Relaxed surfaces of GdGaSn2 (Cmcm)

Miller indices refer to the conventional cell with roughly a = 4.4 Å, b = 22.1 Å, c = 4.3 Å. A slab's termination, or an adsorbate's site, needn't be the most stable one. Unless it was free, the lattice is the bulk crystal's, which may come from another functional.

A (010) slab (4 Ga, 4 Gd and 8 Sn atoms), relaxed in r2SCAN with the first 4 atoms held:
16
Lattice="6.1569 0 0 -0.228 6.1542 0 0 0 26.1904" pbc="T T F"
Ga 5.297 2.295 12.346
Ga 2.104 5.372 12.346
Gd 2.213 2.292 13.202
Gd 5.178 5.369 13.202
Sn 3.807 0.757 8.398
Sn 0.62 3.829 8.398
Gd 0.743 0.766 9.861
Gd 3.71 3.846 9.861
Ga 3.812 0.757 11.014
Ga 0.619 3.835 11.014
Sn 3.81 0.753 15.628
Sn 0.617 3.831 15.628
Sn 0.732 0.754 15.708
Sn 3.695 3.83 15.708
Sn 5.293 2.293 17.837
Sn 2.101 5.37 17.837

A (010) slab (4 Ga, 4 Gd and 8 Sn atoms), relaxed in r2SCAN:
16
Lattice="6.1569 0 0 -0.228 6.1542 0 0 0 23.3068" pbc="T T F"
Sn 2.229 2.311 7.776
Sn 5.193 5.388 7.776
Sn 5.301 2.303 7.914
Sn 2.109 5.38 7.914
Gd 0.746 0.77 10.286
Gd 3.71 3.847 10.286
Ga 3.821 0.766 10.751
Ga 0.629 3.843 10.751
Ga 5.286 2.287 12.556
Ga 2.094 5.364 12.556
Gd 2.204 2.284 13.021
Gd 5.169 5.361 13.021
Sn 3.806 0.751 15.392
Sn 0.614 3.828 15.392
Sn 0.721 0.743 15.531
Sn 3.686 3.82 15.531

A (041) slab (16 Ga, 16 Gd and 32 Sn atoms), relaxed in r2SCAN:
64
Lattice="8.868 0 0 2.2117 13.7532 0 0 0 28.6643" pbc="T T F"
Gd 4.433 7.057 7.847
Gd 8.867 7.057 7.847
Sn 4.434 3.758 8.184
Sn 8.868 3.758 8.184
Sn 2.216 9.065 8.823
Sn 6.65 9.065 8.823
Ga 2.215 5.624 9.098
Ga 6.649 5.624 9.098
Ga 2.216 3.168 9.895
Ga 6.65 3.168 9.895
Sn 4.433 8.163 10.701
Sn 8.867 8.163 10.701
Sn 2.212 11.276 10.682
Sn 6.646 11.276 10.682
Sn 4.429 13.089 10.66
Sn 8.863 13.089 10.66
Gd 4.434 1.43 10.991
Gd 8.868 1.43 10.991
Gd 4.433 5.001 11.279
Gd 8.867 5.001 11.279
Ga 2.216 3.159 12.478
Ga 6.65 3.159 12.478
Sn 2.216 6.791 12.589
Sn 6.65 6.791 12.589
Sn 4.428 10.298 12.724
Sn 8.862 10.298 12.724
Ga 2.216 0.717 13.112
Ga 6.65 0.717 13.112
Gd 2.211 12.304 13.982
Gd 6.645 12.304 13.982
Sn 4.433 5.637 14.301
Sn 8.867 5.637 14.301
Sn 2.213 9.032 14.363
Sn 6.647 9.032 14.363
Gd 4.435 2.365 14.683
Gd 8.869 2.365 14.683
Ga 2.218 0.199 15.552
Ga 6.652 0.199 15.552
Sn 2.218 4.371 15.941
Sn 6.652 4.371 15.941
Sn 4.43 7.878 16.075
Sn 8.864 7.878 16.075
Ga 4.43 11.51 16.186
Ga 8.864 11.51 16.186
Gd 2.213 9.668 17.386
Gd 6.647 9.668 17.386
Gd 2.212 13.239 17.673
Gd 6.646 13.239 17.673
Sn 2.217 1.58 18.004
Sn 6.651 1.58 18.004
Sn 4.434 3.393 17.982
Sn 8.868 3.393 17.982
Sn 2.213 6.506 17.964
Sn 6.647 6.506 17.964
Ga 4.43 11.501 18.769
Ga 8.864 11.501 18.769
Ga 4.431 9.045 19.566
Ga 8.865 9.045 19.566
Sn 4.43 5.604 19.842
Sn 8.864 5.604 19.842
Sn 2.213 10.911 20.48
Sn 6.647 10.911 20.48
Gd 2.213 7.612 20.817
Gd 6.647 7.612 20.817

A (001) slab (12 Ga, 12 Gd and 24 Sn atoms), relaxed in r2SCAN:
48
Lattice="8.868 0 0 2.2139 10.7654 0 0 0 26.0673" pbc="T T F"
Sn 4.43 7.825 7.096
Sn 8.864 7.825 7.096
Gd 2.215 0.735 7.685
Gd 6.649 0.735 7.685
Ga 2.213 9.366 7.887
Ga 6.647 9.366 7.887
Sn 4.431 2.867 8.043
Sn 8.865 2.867 8.043
Sn 2.214 3.989 9.538
Sn 6.648 3.989 9.538
Sn 2.215 6.903 9.526
Sn 6.649 6.903 9.526
Ga 4.434 0.497 9.783
Ga 8.868 0.497 9.783
Gd 4.431 9.136 10.18
Gd 8.865 9.136 10.18
Gd 2.218 1.581 11.896
Gd 6.652 1.581 11.896
Sn 4.434 6.681 11.926
Sn 8.868 6.681 11.926
Sn 4.436 3.865 12.02
Sn 8.87 3.865 12.02
Ga 2.214 10.009 12.047
Ga 6.648 10.009 12.047
Ga 4.439 0.735 14.02
Ga 8.873 0.735 14.02
Sn 2.216 6.879 14.048
Sn 6.65 6.879 14.048
Sn 2.218 4.063 14.141
Sn 6.652 4.063 14.141
Gd 4.434 9.163 14.171
Gd 8.868 9.163 14.171
Gd 2.221 1.608 15.888
Gd 6.655 1.608 15.888
Ga 2.219 10.247 16.285
Ga 6.653 10.247 16.285
Sn 4.438 3.841 16.541
Sn 8.872 3.841 16.541
Sn 4.438 6.755 16.53
Sn 8.872 6.755 16.53
Sn 2.221 7.877 18.025
Sn 6.655 7.877 18.025
Ga 4.44 1.378 18.18
Ga 8.874 1.378 18.18
Gd 4.437 10.009 18.383
Gd 8.871 10.009 18.383
Sn 2.222 2.919 18.972
Sn 6.656 2.919 18.972

A (131) slab (8 Ga, 8 Gd and 16 Sn atoms), relaxed in r2SCAN:
32
Lattice="6.1585 0 0 1.3571 11.7097 0 0 0 25.0167" pbc="T T F"
Sn 5.221 6.07 7.823
Sn 2.252 6.024 7.873
Ga 3.7 9.456 8.019
Gd 6.853 8.779 8.298
Gd 0.818 0.415 8.513
Sn 2.227 3.252 8.706
Sn 5.327 3.251 8.66
Ga 5.275 11.301 8.74
Sn 2.201 7.245 10.629
Sn 5.287 7.233 10.615
Ga 6.784 10.719 10.754
Gd 3.807 1.702 11.123
Gd 3.71 9.99 11.138
Sn 5.311 4.46 11.438
Ga 0.728 0.946 11.544
Sn 2.211 4.467 11.467
Ga 2.237 0.269 13.471
Sn 2.112 8.459 13.551
Sn 5.171 8.464 13.572
Gd 0.612 2.935 13.876
Gd 6.673 11.223 13.892
Ga 3.696 2.206 14.26
Sn 2.117 5.681 14.39
Sn 5.19 5.692 14.395
Ga 5.207 1.625 16.274
Sn 2.094 9.677 16.313
Sn 5.152 9.67 16.35
Gd 2.148 0.801 16.502
Gd 3.627 4.146 16.716
Ga 0.622 3.469 16.996
Sn 2.075 6.904 17.144
Sn 5.264 6.85 17.188
